Relaxed surfaces of Hf5Te2Tl2 (I4/mmm)

Miller indices refer to the conventional cell with roughly a = 3.6 Å, c = 33.5 Å. A slab's termination, or an adsorbate's site, needn't be the most stable one. Unless it was free, the lattice is the bulk crystal's, which may come from another functional.

A (001) slab (Hf5Te2Tl2), relaxed in r2SCAN+rVV10 with the first 4 atoms held:
9
Lattice="3.7596 0 0 0 3.7596 0 0 0 28.3718" pbc="T T F"
Hf 1.88 1.88 12.024
Hf 0 0 13.51
Hf 1.88 1.88 15.275
Te 0 0 16.548
Te 0 0 7.469
Hf 1.88 1.88 8.773
Hf 0 0 10.533
Tl 1.88 1.88 19.06
Tl 0 0 20.988
